Relaxed surfaces of HfTi4N5 (R-3m)

Miller indices refer to the conventional cell with roughly a = 3.0 Å, c = 37.1 Å. A slab's termination, or an adsorbate's site, needn't be the most stable one. Unless it was free, the lattice is the bulk crystal's, which may come from another functional.

A (1 0 -1 10) slab (5 Hf, 25 N and 20 Ti atoms), relaxed in r2SCAN:
50
Lattice="3.044 0 0 0 15.1768 0 0 0 23.7127" pbc="T T F"
N 1.522 7.447 7.447
N 1.522 10.643 7.387
Hf 0 9.02 7.501
N 1.522 13.706 7.522
N 1.522 1.509 7.608
N 1.522 4.466 7.579
Ti 0 12.227 7.638
Ti 0 5.935 7.717
Ti 0 0.021 7.751
Ti 0 2.994 7.765
N 0 8.996 9.631
Hf 1.522 10.596 9.641
N 0 0.024 9.749
Ti 1.522 4.521 9.744
N 0 5.998 9.722
Ti 1.522 7.475 9.692
N 0 12.195 9.661
Ti 1.522 13.702 9.688
Ti 1.522 1.514 9.771
N 0 3.013 9.76
Ti 0 0.064 11.845
Ti 0 6.043 11.823
N 1.522 7.529 11.817
N 1.522 1.543 11.896
Ti 0 3.028 11.89
N 1.522 4.536 11.856
Ti 0 9.008 11.868
N 1.522 10.518 11.855
Hf 0 12.124 11.856
N 1.522 13.73 11.858
Ti 1.522 7.558 13.941
Ti 1.522 1.596 14.021
N 0 3.074 13.991
Ti 1.522 4.551 13.968
N 0 6.058 13.953
N 0 9.047 13.964
Ti 1.522 10.546 14.024
N 0 0.076 14.082
N 0 12.054 14.052
Hf 1.522 13.652 14.071
Ti 0 6.078 15.948
Ti 0 3.137 15.996
Ti 0 9.051 15.961
N 1.522 4.605 16.134
N 1.522 7.563 16.105
Ti 0 12.022 16.074
Hf 0 0.052 16.212
N 1.522 10.543 16.191
N 1.522 1.625 16.265
N 1.522 13.606 16.326

A (10-17) slab (10 Hf, 50 N and 40 Ti atoms), relaxed in r2SCAN:
100
Lattice="3.044 0 0 0 27.6374 0 0 0 26.803" pbc="T T F"
Hf 0 0.172 7.49
N 0 15.848 7.649
N 1.522 1.684 7.653
Ti 1.522 17.007 7.971
Ti 0 3.136 8.169
N 0 18.581 8.18
N 1.522 4.608 8.281
Ti 1.522 19.953 8.61
Ti 0 6.015 8.715
N 0 21.421 8.716
N 1.522 7.489 8.785
Ti 0 8.929 9.143
Ti 1.522 22.84 9.12
N 1.522 10.379 9.156
N 0 24.288 9.175
Hf 0 14.842 9.437
Ti 1.522 25.685 9.437
Ti 0 11.79 9.499
N 1.522 13.316 9.463
N 0 27.242 9.565
Hf 1.522 1.165 9.878
N 1.522 16.54 9.91
N 0 2.772 10.137
Ti 0 18.139 10.279
Ti 1.522 4.267 10.431
N 1.522 19.581 10.547
N 0 5.715 10.676
Ti 0 21.02 10.844
Ti 1.522 7.16 10.936
N 0 8.654 11.116
N 1.522 22.515 11.08
Ti 1.522 10.147 11.315
Ti 0 24.021 11.335
N 0 11.603 11.491
N 1.522 25.469 11.518
Ti 1.522 13.071 11.68
Ti 0 26.927 11.717
N 0 14.578 11.809
Hf 1.522 16.119 12.031
N 1.522 0.777 12.064
Hf 0 2.354 12.282
N 0 17.702 12.364
N 1.522 3.926 12.581
Ti 1.522 19.249 12.588
Ti 0 5.435 12.733
N 0 20.703 12.946
N 1.522 6.877 13.029
Ti 0 8.356 13.242
Ti 1.522 22.183 13.153
N 1.522 9.843 13.401
N 0 23.662 13.401
Ti 0 11.33 13.561
Ti 1.522 25.141 13.65
N 1.522 12.809 13.774
N 0 26.621 13.857
Ti 0 14.251 14.07
Ti 1.522 0.437 14.215
N 1.522 15.76 14.222
N 0 1.984 14.439
Hf 0 17.331 14.52
N 1.522 18.909 14.739
Hf 1.522 3.567 14.772
N 0 5.108 14.994
Ti 1.522 6.614 15.123
Ti 0 20.396 15.086
N 0 8.082 15.312
N 1.522 21.854 15.285
Ti 1.522 9.539 15.488
Ti 0 23.302 15.468
N 0 11.032 15.687
N 1.522 24.808 15.723
Ti 1.522 12.526 15.867
Ti 0 26.303 15.959
N 0 13.971 16.127
N 1.522 0.105 16.256
Ti 1.522 15.419 16.372
Ti 0 1.547 16.524
N 0 16.914 16.666
N 1.522 3.146 16.893
Hf 1.522 18.521 16.925
N 0 20.081 17.238
N 1.522 6.37 17.34
Ti 0 7.895 17.304
Hf 0 4.843 17.366
Ti 1.522 21.638 17.366
N 1.522 9.307 17.647
N 0 23.035 17.628
Ti 0 10.756 17.66
Ti 1.522 24.483 17.683
N 1.522 12.197 18.018
Ti 0 13.671 18.088
N 0 25.902 18.087
Ti 1.522 27.371 18.193
N 1.522 15.077 18.522
N 0 1.104 18.623
Ti 0 16.55 18.634
Ti 1.522 2.678 18.832
N 0 3.837 19.154
N 1.522 18.001 19.15
Hf 0 19.514 19.313
